Relaxed structures: NbVAl6

In NbVAl6, one V atom in 4 was replaced by Ti or W. All runs used one cell of 32 atoms, in which the atoms and the lattice relaxed.

NbVAl6 (P4/mmm), relaxed in HSE06:
{"group": "P4/mmm", "cell": {"a": 3.785, "c": 8.411}, "sites": [["Al", "1b", 0, 0, 0.5], ["Al", "1c", 0.5, 0.5, 0], ["Al", "4i", 0, 0.5, 0.2566], ["Nb", "1a", 0, 0, 0], ["V", "1d", 0.5, 0.5, 0.5]]}

Ti substituting for V in NbVAl6 (P4/mmm), 1 in 4, relaxed in r2SCAN:
{"group": "I4/mmm", "cell": {"a": 7.602, "c": 16.906}, "sites": [["Al", "4d", 0, 0.5, 0.25], ["Al", "4e", 0, 0, 0.2508], ["Al", "8h", 0.2477, 0.2477, 0], ["Al", "16n", 0, 0.2494, 0.1221], ["Al", "16n", 0, 0.2514, 0.3777], ["Nb", "8f", 0.25, 0.25, 0.25], ["Ti", "2b", 0, 0, 0.5], ["V", "2a", 0, 0, 0], ["V", "4c", 0, 0.5, 0]]}

Ti substituting for V in NbVAl6 (P4/mmm), 1 in 4, relaxed in PBEsol:
{"group": "I4/mmm", "cell": {"a": 7.585, "c": 16.899}, "sites": [["Al", "4d", 0, 0.5, 0.25], ["Al", "4e", 0, 0, 0.2507], ["Al", "8h", 0.2477, 0.2477, 0], ["Al", "16n", 0, 0.2494, 0.1222], ["Al", "16n", 0, 0.2513, 0.3777], ["Nb", "8f", 0.25, 0.25, 0.25], ["Ti", "2b", 0, 0, 0.5], ["V", "2a", 0, 0, 0], ["V", "4c", 0, 0.5, 0]]}

Ti substituting for V in NbVAl6 (P4/mmm), 1 in 4, relaxed in r2SCAN+SOC:
{"group": "I4/mmm", "cell": {"a": 7.602, "c": 16.905}, "sites": [["Al", "4d", 0, 0.5, 0.25], ["Al", "4e", 0, 0, 0.2508], ["Al", "8h", 0.2476, 0.2476, 0], ["Al", "16n", 0, 0.2494, 0.1221], ["Al", "16n", 0, 0.2514, 0.3777], ["Nb", "8f", 0.25, 0.25, 0.25], ["Ti", "2b", 0, 0, 0.5], ["V", "2a", 0, 0, 0], ["V", "4c", 0, 0.5, 0]]}

Ti substituting for V in NbVAl6 (P4/mmm), 1 in 4, relaxed in HSE06:
{"group": "I4/mmm", "cell": {"a": 7.587, "c": 16.925}, "sites": [["Al", "4d", 0, 0.5, 0.25], ["Al", "4e", 0, 0, 0.2507], ["Al", "8h", 0.2475, 0.2475, 0], ["Al", "16n", 0, 0.2494, 0.1221], ["Al", "16n", 0, 0.2513, 0.3777], ["Nb", "8f", 0.25, 0.25, 0.25], ["Ti", "2b", 0, 0, 0.5], ["V", "2a", 0, 0, 0], ["V", "4c", 0, 0.5, 0]]}

W substituting for V in NbVAl6 (P4/mmm), 1 in 4, relaxed in r2SCAN:
{"group": "I4/mmm", "cell": {"a": 7.596, "c": 16.81}, "sites": [["Al", "4d", 0, 0.5, 0.25], ["Al", "4e", 0, 0, 0.2488], ["Al", "8h", 0.2478, 0.2478, 0], ["Al", "16n", 0, 0.2499, 0.1217], ["Al", "16n", 0, 0.2511, 0.3774], ["Nb", "8f", 0.25, 0.25, 0.25], ["V", "2a", 0, 0, 0], ["V", "4c", 0, 0.5, 0], ["W", "2b", 0, 0, 0.5]]}

W substituting for V in NbVAl6 (P4/mmm), 1 in 4, relaxed in PBEsol:
{"group": "I4/mmm", "cell": {"a": 7.579, "c": 16.808}, "sites": [["Al", "4d", 0, 0.5, 0.25], ["Al", "4e", 0, 0, 0.2491], ["Al", "8h", 0.2477, 0.2477, 0], ["Al", "16n", 0, 0.2499, 0.1218], ["Al", "16n", 0, 0.2511, 0.3773], ["Nb", "8f", 0.25, 0.25, 0.25], ["V", "2a", 0, 0, 0], ["V", "4c", 0, 0.5, 0], ["W", "2b", 0, 0, 0.5]]}

W substituting for V in NbVAl6 (P4/mmm), 1 in 4, relaxed in r2SCAN+SOC:
{"group": "I4/mmm", "cell": {"a": 7.596, "c": 16.805}, "sites": [["Al", "4d", 0, 0.5, 0.25], ["Al", "4e", 0, 0, 0.2489], ["Al", "8h", 0.2478, 0.2478, 0], ["Al", "16n", 0, 0.2499, 0.1217], ["Al", "16n", 0, 0.2511, 0.3774], ["Nb", "8f", 0.25, 0.25, 0.25], ["V", "2a", 0, 0, 0], ["V", "4c", 0, 0.5, 0], ["W", "2b", 0, 0, 0.5]]}

W substituting for V in NbVAl6 (P4/mmm), 1 in 4, relaxed in HSE06:
{"group": "I4/mmm", "cell": {"a": 7.583, "c": 16.818}, "sites": [["Al", "4d", 0, 0.5, 0.25], ["Al", "4e", 0, 0, 0.249], ["Al", "8h", 0.2475, 0.2475, 0], ["Al", "16n", 0, 0.2498, 0.1218], ["Al", "16n", 0, 0.2511, 0.3773], ["Nb", "8f", 0.25, 0.25, 0.25], ["V", "2a", 0, 0, 0], ["V", "4c", 0, 0.5, 0], ["W", "2b", 0, 0, 0.5]]}
